Relaxed crystal structures

CsAlGeTe3 (Cmcm), relaxed in r2SCAN+rVV10:
{"group": "Cmcm", "cell": {"a": 4.328, "b": 16.898, "c": 11.357}, "sites": [["Cs", "4c", 0, 0.2592, 0.25], ["Al", "4c", 0, 0.5452, 0.25], ["Ge", "4a", 0, 0, 0], ["Te", "4c", 0, 0.9489, 0.25], ["Te", "8f", 0, 0.3797, 0.5524]]}

CsHgAlTe3 (C2/m), relaxed in r2SCAN+rVV10:
{"group": "C2/m", "cell": {"a": 12.421, "b": 10.903, "c": 6.679, "beta": 86.43}, "sites": [["Cs", "4i", 0.6508, 0, 0.2575], ["Al", "4g", 0, 0.15, 0], ["Hg", "4h", 0, 0.1833, 0.5], ["Te", "4i", 0.1221, 0, 0.207], ["Te", "8j", 0.8641, 0.2757, 0.2322]]}

CsHgSiTe3 (C2/m), relaxed in r2SCAN+rVV10:
{"group": "C2/m", "cell": {"a": 13.334, "b": 8.247, "c": 8.334, "beta": 104.23}, "sites": [["Cs", "4i", 0.3427, 0, 0.7612], ["Hg", "4h", 0, 0.2214, 0.5], ["Si", "4i", -0.0092, 0, 0.1361], ["Te", "4i", 0.1596, 0, 0.3439], ["Te", "8j", 0.8923, 0.2533, 0.1788]]}

CsZnSiTe3 (C2/m), relaxed in r2SCAN+rVV10:
{"group": "C2/m", "cell": {"a": 13.402, "b": 8.284, "c": 7.953, "beta": 99.67}, "sites": [["Cs", "4i", 0.1542, 0, 0.7359], ["Zn", "4g", 0, 0.3238, 0], ["Si", "4i", 0.4812, 0, 0.6383], ["Te", "4i", 0.3588, 0, 0.1437], ["Te", "8j", 0.1038, 0.2397, 0.2989]]}

CsHgSiTe3 (P-1), relaxed in PBEsol:
{"group": "P-1", "cell": {"a": 8.142, "b": 8.072, "c": 7.012, "alpha": 86.33, "beta": 83.29, "gamma": 69.54}, "sites": [["Cs", "2i", 0.3449, 0.3519, 0.7207], ["Hg", "2i", 1.0091, 0.1924, 0.4592], ["Si", "2i", 0.1457, 0.9121, 0.0234], ["Te", "2i", 0.2876, 0.0944, 0.1774], ["Te", "2i", 0.148, 0.6297, 0.206], ["Te", "2i", 0.7103, 0.1431, 0.311]]}

CsHgSiTe3 (C2/m), relaxed in PBEsol:
{"group": "C2/m", "cell": {"a": 13.042, "b": 8.247, "c": 8.317, "beta": 103.76}, "sites": [["Cs", "4i", 0.3461, 0, 0.7617], ["Hg", "4h", 0, 0.2059, 0.5], ["Si", "4i", 0.986, 0, 0.134], ["Te", "4i", 0.1571, 0, 0.3471], ["Te", "8j", 0.8883, 0.2558, 0.1795]]}

CsZnSiTe3 (C2/m), relaxed in PBEsol:
{"group": "C2/m", "cell": {"a": 14.248, "b": 8.302, "c": 6.811, "beta": 95.13}, "sites": [["Cs", "4i", 0.1463, 0, 0.774], ["Zn", "4g", 0, 0.3396, 0], ["Si", "4i", 0.4207, 0, 0.5246], ["Te", "4i", 0.3562, 0, 0.1693], ["Te", "8j", 0.1141, 0.2418, 0.2999]]}

CsHgSiTe3 (P-1), relaxed in r2SCAN+rVV10:
{"group": "P-1", "cell": {"a": 8.276, "b": 8.09, "c": 7.05, "alpha": 86.6, "beta": 83.53, "gamma": 69.73}, "sites": [["Cs", "2i", 0.3483, 0.3415, 0.7161], ["Hg", "2i", 1.0009, 0.2006, 0.4538], ["Si", "2i", 0.1429, 0.9121, 0.0251], ["Te", "2i", 0.2788, 0.0961, 0.1811], ["Te", "2i", 0.1453, 0.6308, 0.2063], ["Te", "2i", 0.7076, 0.1537, 0.3014]]}
